Relaxed crystal structures

LuMg (Fd-3m), relaxed in r2SCAN:
{"group": "Fd-3m", "origin": 2, "cell": {"a": 7.459}, "sites": [["Lu", "8a", 0.125, 0.125, 0.125], ["Mg", "8b", 0.375, 0.375, 0.375]]}
